Relaxed point defects in Ag2In2Se3S (C2)

Each is one defect in a periodic cell, named by the atoms that it adds and removes. Nearby atoms may have rearranged, and its site needn't be the most stable one. Unless it was free, the lattice is the bulk crystal's, which may come from another functional.

Pt in place of one In atom (Ag12In11PtS6Se18, charge +1), loosely relaxed in r2SCAN+rVV10:
48
Lattice="-6.5161 -9.1972 0.0304 6.5161 -9.1972 -0.0304 -5.4501 0 10.6156" pbc="T T T"
Se 0.059 -14.049 0.258
Ag -1.874 -12.391 0.906
Ag -1.765 -6.134 0.907
Ag 4.563 -9.203 1.03
Se 2.474 -4.671 1.218
Se 2.546 -10.858 1.29
Se -3.909 -7.533 1.274
Pt 0.548 -15.704 2.046
In 0.62 -9.254 1.994
In 0.597 -3.056 1.965
S -1.505 -16.537 2.639
S -1.395 -10.591 2.619
S -1.33 -4.473 2.698
In -3.337 -9.147 3.29
In -3.408 -3.239 3.323
In -3.553 -15.29 3.361
Se -5.384 -4.924 3.868
Se -5.28 -10.733 4.007
Se 1.211 -7.82 4.077
Ag -7.35 -9.142 4.206
Ag -0.707 -12.332 4.298
Ag -0.795 -6.173 4.441
Se -2.695 -1.602 5.242
Se -2.732 -13.781 5.304
Se -2.776 -7.69 5.364
Ag -4.716 -12.23 6.175
Ag -4.789 -6.138 6.198
Ag 1.924 -9.294 6.282
Se -0.179 -10.844 6.502
Se -6.761 -7.834 6.557
Se -0.148 -4.719 6.656
In -2.091 -15.355 7.271
In -2.119 -9.305 7.295
In -2.07 -3.101 7.283
S -4.099 -4.448 7.871
S -4.052 -16.741 7.989
S -4.072 -10.696 8.036
In -6.037 -9.267 8.619
In -6.058 -3.066 8.612
In -6.046 -15.422 8.719
Se -1.453 -7.834 9.344
Se -7.939 -4.689 9.342
Se -7.949 -10.858 9.399
Ag -3.434 -6.142 9.573
Ag -3.578 -12.447 9.789
Ag -9.901 -9.153 9.811
Se -5.353 -7.716 10.579
Se -5.439 -1.482 10.595

Pt in place of one In atom (Ag12In11PtS6Se18, charge +3, atomic moments summing to 1.5 μB), loosely relaxed in r2SCAN+rVV10:
48
Lattice="-6.5161 -9.1972 0.0304 6.5161 -9.1972 -0.0304 -5.4501 0 10.6156" pbc="T T T"
Se 0.068 -13.959 0.159
Ag -1.868 -12.365 0.881
Ag -1.896 -6.199 0.902
Ag 4.589 -9.198 0.977
Se 2.538 -4.699 1.197
Se 2.57 -10.835 1.272
Se -4.054 -7.572 1.329
Pt 0.554 -15.456 2.03
In 0.623 -9.269 2.004
In 0.618 -3.117 1.957
S -1.325 -16.631 2.625
S -1.375 -10.63 2.64
S -1.339 -4.527 2.667
In -3.426 -15.358 3.308
In -3.329 -9.212 3.319
In -3.327 -3.165 3.32
Se -5.314 -4.833 3.926
Se -5.289 -10.778 4.002
Se 1.24 -7.783 4.041
Ag -7.33 -9.185 4.334
Ag -0.72 -12.341 4.372
Ag -0.789 -6.174 4.443
Se -2.732 -13.807 5.276
Se -2.745 -7.695 5.348
Se -2.729 -1.565 5.282
Ag -4.727 -12.27 6.151
Ag 1.874 -9.233 6.24
Ag -4.728 -6.15 6.19
Se -0.168 -10.834 6.524
Se -6.732 -7.793 6.566
Se -0.183 -4.702 6.635
In -2.111 -15.357 7.271
In -2.127 -9.322 7.306
In -2.102 -3.09 7.302
S -4.103 -4.475 7.899
S -4.067 -16.754 7.998
S -4.101 -10.702 7.992
In -6.053 -9.266 8.61
In -6.063 -3.085 8.62
In -6.08 -15.435 8.668
Se -7.965 -4.697 9.349
Se -7.971 -10.832 9.412
Se -1.495 -7.817 9.357
Ag -3.51 -6.171 9.628
Ag -3.529 -12.375 9.756
Ag -9.95 -9.164 9.813
Se -5.432 -7.713 10.611
Se -5.431 -1.518 10.61

Pt in place of one In atom (Ag12In11PtS6Se18, charge -1, atomic moments summing to 1.5 μB), loosely relaxed in r2SCAN+rVV10:
48
Lattice="-6.5161 -9.1972 0.0304 6.5161 -9.1972 -0.0304 -5.4501 0 10.6156" pbc="T T T"
Se -0.043 -7.659 0.05
Ag -1.813 -12.476 1.027
Ag 4.634 -9.216 1.002
Ag -2.105 -6.318 1.08
Se 2.551 -10.799 1.256
Se -4.305 -7.639 1.337
Se 2.551 -4.756 1.274
Pt 0.189 -15.349 1.803
In 0.61 -9.259 2.003
In 0.649 -3.129 1.991
S -1.415 -10.558 2.643
S -1.386 -4.431 2.604
S -1.3 -16.815 2.823
In -3.435 -9.163 3.227
In -3.298 -15.452 3.348
In -3.446 -3.173 3.317
Se -5.33 -4.852 3.805
Se 1.246 -7.784 4.048
Se -5.174 -10.915 4.078
Ag -0.695 -12.355 4.267
Ag -0.807 -6.175 4.279
Ag -7.269 -9.405 4.478
Se -2.709 -13.821 5.308
Se -2.761 -7.658 5.267
Se -2.781 -1.628 5.334
Ag -4.744 -6.068 6.129
Ag 1.823 -9.25 6.278
Ag -4.67 -12.361 6.361
Se -0.227 -10.87 6.535
Se -6.707 -7.785 6.606
Se -0.214 -4.746 6.568
In -2.052 -9.164 7.246
In -2.083 -15.361 7.292
In -2.083 -3.124 7.328
S -4.064 -10.49 7.917
S -4.093 -4.482 7.943
S -4.068 -16.708 7.977
In -6.065 -3.104 8.634
In -6.012 -15.297 8.714
In -6.078 -9.217 8.671
Se -1.393 -7.772 9.345
Se -7.925 -10.884 9.426
Se -7.906 -4.752 9.394
Ag -3.321 -12.202 9.537
Ag -3.492 -6.225 9.648
Ag -9.904 -9.199 9.741
Se -5.217 -13.705 10.573
Se -5.399 -1.559 10.609

Pt in place of one In atom (Ag12In11PtS6Se18, charge -3), loosely relaxed in r2SCAN+rVV10:
48
Lattice="-6.5161 -9.1972 0.0304 6.5161 -9.1972 -0.0304 -5.4501 0 10.6156" pbc="T T T"
Se -0.052 -7.693 0.012
Ag -2.101 -6.315 1.101
Ag -1.94 -12.345 1.221
Ag 4.586 -9.338 1.159
Pt 0.184 -15.205 1.268
Se 2.534 -10.888 1.267
Se -4.306 -7.634 1.289
Se 2.517 -4.747 1.256
In 0.629 -9.281 1.977
In 0.612 -3.133 2.009
S -1.187 -16.637 2.579
S -1.385 -4.474 2.667
S -1.387 -10.497 2.792
In -3.476 -9.121 3.191
In -3.227 -15.472 3.29
In -3.501 -3.24 3.376
Se -5.365 -4.925 3.678
Se 1.305 -7.803 4.015
Se -5.196 -10.921 4.096
Ag -7.29 -9.304 4.193
Ag -0.673 -12.441 4.259
Ag -0.709 -6.148 4.424
Se -2.792 -7.611 5.249
Se -2.75 -13.833 5.301
Se -2.67 -1.648 5.313
Ag -4.836 -6.009 6.054
Ag 1.882 -9.318 6.257
Ag -4.847 -12.52 6.37
Se -0.219 -10.884 6.521
Se -6.768 -7.796 6.543
Se -0.213 -5.009 6.847
In -2.064 -9.151 7.18
In -2.149 -15.397 7.285
In -1.99 -3.218 7.293
S -4.111 -10.494 7.748
S -4.08 -4.497 7.924
S -4.124 -16.736 7.979
In -6.102 -9.233 8.606
In -6.042 -3.114 8.622
In -5.938 -15.486 9.3
Ag -3.236 -12.141 9.352
Se -7.93 -10.898 9.379
Se -1.479 -7.95 9.387
Se -7.913 -4.764 9.372
Ag -3.471 -6.268 9.599
Ag -9.827 -9.19 9.757
Se -5.338 -13.218 10.477
Se -5.402 -1.57 10.609

Pt in place of one In atom (Ag12In11PtS6Se18, charge -2, atomic moments summing to 0.8 μB), loosely relaxed in r2SCAN+rVV10:
48
Lattice="-6.5161 -9.1972 0.0304 6.5161 -9.1972 -0.0304 -5.4501 0 10.6156" pbc="T T T"
Se -0.067 -7.672 0.021
Se 0.03 -1.572 0
Ag -2.126 -6.315 1.09
Ag -1.884 -12.421 1.204
Ag 4.569 -9.341 1.161
Se -4.332 -7.664 1.248
Se 2.524 -4.759 1.243
Pt 0.19 -15.249 1.287
Se 2.51 -10.873 1.285
In 0.607 -9.257 1.989
In 0.615 -3.148 1.997
S -1.177 -16.674 2.605
S -1.443 -10.467 2.725
S -1.388 -4.482 2.666
In -3.516 -9.094 3.232
In -3.219 -15.458 3.282
In -3.487 -3.233 3.385
Se 1.143 -14.084 3.692
Se 1.331 -7.796 4.022
Se -5.186 -10.937 4.084
Ag -0.707 -12.392 4.227
Ag -7.277 -9.341 4.222
Ag -0.693 -6.142 4.425
Se -2.747 -13.831 5.289
Se -2.781 -7.594 5.255
Se -2.677 -1.649 5.33
Ag -4.843 -6.025 6.063
Ag 1.88 -9.315 6.273
Ag -4.831 -12.51 6.372
Se -0.227 -10.873 6.509
Se -6.764 -7.805 6.553
Se -0.211 -4.982 6.85
In -2.064 -9.15 7.189
In -2.136 -15.387 7.276
In -2.003 -3.21 7.311
S -4.122 -10.48 7.759
S -4.091 -4.487 7.923
S -4.112 -16.727 7.985
In -6.114 -9.228 8.626
In -6.048 -3.101 8.612
In -5.949 -15.484 9.251
Ag -3.165 -12.082 9.352
Se -7.907 -10.928 9.414
Se -1.486 -7.937 9.397
Se -7.908 -4.758 9.367
Ag -3.48 -6.263 9.58
Ag -9.864 -9.26 9.682
Se -5.238 -13.279 10.488

Pt in place of one In atom (Ag12In11PtS6Se18, atomic moments summing to 0.8 μB), loosely relaxed in r2SCAN+rVV10:
48
Lattice="-6.5161 -9.1972 0.0304 6.5161 -9.1972 -0.0304 -5.4501 0 10.6156" pbc="T T T"
Se -0.053 -7.667 0.007
Se 0.277 -13.754 0.101
Ag -1.825 -12.438 0.93
Ag 4.689 -9.228 0.942
Ag -2.087 -6.313 1.035
Se 2.571 -10.745 1.244
Se 2.567 -4.755 1.258
Se -4.301 -7.614 1.355
Pt 0.184 -15.369 1.958
In 0.592 -9.232 1.989
In 0.64 -3.162 1.984
S -1.434 -10.553 2.595
S -1.379 -4.483 2.627
S -1.319 -16.863 2.817
In -3.445 -9.185 3.236
In -3.415 -3.165 3.248
In -3.315 -15.431 3.348
Se 1.109 -13.956 3.756
Se 1.236 -7.767 4.037
Se -5.211 -10.91 4.058
Ag -0.747 -12.239 4.32
Ag -0.803 -6.151 4.393
Ag -7.319 -9.43 4.503
Se -2.688 -13.826 5.3
Se -2.769 -7.681 5.271
Se -2.817 -1.677 5.319
Ag -4.756 -6.082 6.045
Ag 1.858 -9.212 6.25
Ag -4.643 -12.328 6.302
Se -0.198 -10.824 6.548
Se -6.714 -7.794 6.567
Se -0.153 -4.736 6.644
In -2.079 -15.366 7.291
In -2.067 -9.172 7.274
In -2.093 -3.161 7.313
S -4.049 -10.539 7.949
S -4.119 -4.52 7.875
S -4.049 -16.725 8.002
In -6.067 -9.242 8.63
In -6.057 -3.114 8.611
In -5.976 -15.318 8.774
Se -7.934 -10.886 9.388
Se -1.409 -7.747 9.359
Se -7.904 -4.746 9.381
Ag -3.342 -12.231 9.609
Ag -3.512 -6.193 9.639
Ag -9.88 -9.185 9.797
Se -5.367 -1.587 10.596

Pt in place of one In atom (Ag12In11PtS6Se18, charge +2, atomic moments summing to 0.8 μB), loosely relaxed in r2SCAN+rVV10:
48
Lattice="-6.5161 -9.1972 0.0304 6.5161 -9.1972 -0.0304 -5.4501 0 10.6156" pbc="T T T"
Se 0.013 -1.521 0.006
Se 0.062 -13.946 0.153
Ag -1.89 -12.349 0.878
Ag -1.894 -6.202 0.902
Ag 4.56 -9.225 1.014
Se 2.523 -4.694 1.202
Se 2.546 -10.855 1.274
Se -4.059 -7.576 1.321
Pt 0.557 -15.449 2.024
In 0.622 -9.26 2.001
In 0.614 -3.118 1.971
S -1.328 -16.619 2.616
S -1.374 -10.624 2.64
S -1.342 -4.519 2.67
In -3.417 -15.34 3.302
In -3.33 -9.2 3.317
In -3.339 -3.183 3.322
Se -5.321 -4.832 3.933
Se -5.285 -10.771 4.002
Se 1.264 -7.786 4.037
Ag -7.347 -9.182 4.301
Ag -0.722 -12.328 4.374
Ag -0.785 -6.191 4.438
Se -2.73 -13.813 5.285
Se -2.721 -1.58 5.278
Se -2.761 -7.694 5.35
Ag -4.712 -12.26 6.155
Ag 1.888 -9.236 6.248
Ag -4.757 -6.146 6.217
Se -0.166 -10.829 6.535
Se -6.749 -7.808 6.558
Se -0.164 -4.715 6.629
In -2.108 -15.362 7.275
In -2.118 -9.298 7.301
In -2.086 -3.109 7.291
S -4.099 -4.471 7.899
S -4.069 -16.746 8.006
S -4.094 -10.681 7.992
In -6.053 -9.263 8.614
In -6.056 -3.083 8.626
In -6.08 -15.427 8.683
Se -7.954 -4.699 9.348
Se -7.975 -10.836 9.39
Se -1.469 -7.832 9.365
Ag -3.478 -6.177 9.609
Ag -3.536 -12.388 9.733
Ag -9.948 -9.168 9.82
Se -5.425 -7.714 10.602
